Relaxed structures: Hf4BN3

One point defect at a time was put into Hf4BN3: Hf vacancy (next to 6 N); N interstitial. The perfect cell has 32 atoms. Its lattice was held, and the atoms relaxed.

Hf4BN3 (Pm-3m), relaxed in r2SCAN (our DFT code):
{"group": "Pm-3m", "cell": {"a": 4.591}, "sites": [["B", "1b", 0.5, 0.5, 0.5], ["Hf", "1a", 0, 0, 0], ["Hf", "3c", 0, 0.5, 0.5], ["N", "3d", 0, 0, 0.5]]}

Hf4BN3 (Pm-3m), relaxed in optPBE-vdW (VASP):
{"group": "Pm-3m", "cell": {"a": 4.614}, "sites": [["B", "1b", 0.5, 0.5, 0.5], ["Hf", "1a", 0, 0, 0], ["Hf", "3c", 0, 0.5, 0.5], ["N", "3d", 0, 0, 0.5]]}

A neutral Hf vacancy (next to 6 N) in Hf4BN3 (Pm-3m), 32-atom cell, relaxed in r2SCAN (our DFT code):
{"group": "Im-3m", "cell": {"a": 9.183}, "sites": [["B", "8c", 0.25, 0.25, 0.25], ["Hf", "6b", 0, 0, 0.5], ["Hf", "24h", 0, 0.246, 0.246], ["N", "12d", 0, 0.25, 0.5], ["N", "12e", 0, 0, 0.2637]]}

A neutral Hf vacancy (next to 6 N) in Hf4BN3 (Pm-3m), 32-atom cell, relaxed in PBEsol (our DFT code):
{"group": "Im-3m", "cell": {"a": 9.128}, "sites": [["B", "8c", 0.25, 0.25, 0.25], ["Hf", "6b", 0, 0, 0.5], ["Hf", "24h", 0, 0.2463, 0.2463], ["N", "12d", 0, 0.25, 0.5], ["N", "12e", 0, 0, 0.2618]]}

A neutral Hf vacancy (next to 6 N) in Hf4BN3 (Pm-3m), 32-atom cell, relaxed in optPBE-vdW (VASP):
{"group": "Im-3m", "cell": {"a": 9.229}, "sites": [["B", "8c", 0.25, 0.25, 0.25], ["Hf", "6b", 0, 0, 0.5], ["Hf", "24h", 0, 0.2461, 0.2461], ["N", "12d", 0, 0.25, 0.5], ["N", "12e", 0, 0, 0.2629]]}

A neutral N interstitial in Hf4BN3 (Pm-3m), 32-atom cell, relaxed in r2SCAN (our DFT code):
{"group": "R3m", "cell": {"a": 12.986, "c": 7.952}, "sites": [["B", "3a", 0, 0, 0.5137], ["B", "9b", 0.1682, 0.3363, 0.838], ["Hf", "3a", 0, 0, 0.9675], ["Hf", "9b", 0.0898, 0.1796, 0.6625], ["Hf", "9b", 0.1655, 0.0827, 0.3328], ["Hf", "9b", 0.1675, 0.3351, 0.3355], ["Hf", "18c", 0.0025, 0.2508, 0.0043], ["N", "3a", 0, 0, 0.6996], ["N", "9b", 0.0813, 0.1625, 0.1659], ["N", "9b", 0.1882, 0.0941, 0.8429], ["N", "18c", 0.0005, 0.2507, 0.5018]]}

A neutral N interstitial in Hf4BN3 (Pm-3m), 32-atom cell, relaxed in PBEsol (our DFT code):
{"group": "R3m", "cell": {"a": 12.908, "c": 7.905}, "sites": [["B", "3a", 0, 0, 0.515], ["B", "9b", 0.1684, 0.3368, 0.838], ["Hf", "3a", 0, 0, 0.9707], ["Hf", "9b", 0.0899, 0.1798, 0.6629], ["Hf", "9b", 0.1652, 0.0826, 0.3334], ["Hf", "9b", 0.1674, 0.3347, 0.3348], ["Hf", "18c", 0.0025, 0.2509, 0.0038], ["N", "3a", 0, 0, 0.7014], ["N", "9b", 0.0813, 0.1625, 0.1655], ["N", "9b", 0.187, 0.0935, 0.8426], ["N", "18c", 0.0006, 0.2509, 0.5014]]}

A neutral N interstitial in Hf4BN3 (Pm-3m), 32-atom cell, relaxed in optPBE-vdW (VASP):
{"group": "R3m", "cell": {"a": 13.051, "c": 7.992}, "sites": [["B", "3a", 0, 0, 0.5137], ["B", "9b", 0.1682, 0.3365, 0.8382], ["Hf", "3a", 0, 0, 0.9682], ["Hf", "9b", 0.0899, 0.1799, 0.6627], ["Hf", "9b", 0.1653, 0.0827, 0.333], ["Hf", "9b", 0.1675, 0.3349, 0.3353], ["Hf", "18c", 0.0025, 0.2509, 0.0042], ["N", "3a", 0, 0, 0.6994], ["N", "9b", 0.0813, 0.1625, 0.1657], ["N", "9b", 0.1877, 0.0939, 0.843], ["N", "18c", 0.0005, 0.2508, 0.5017]]}
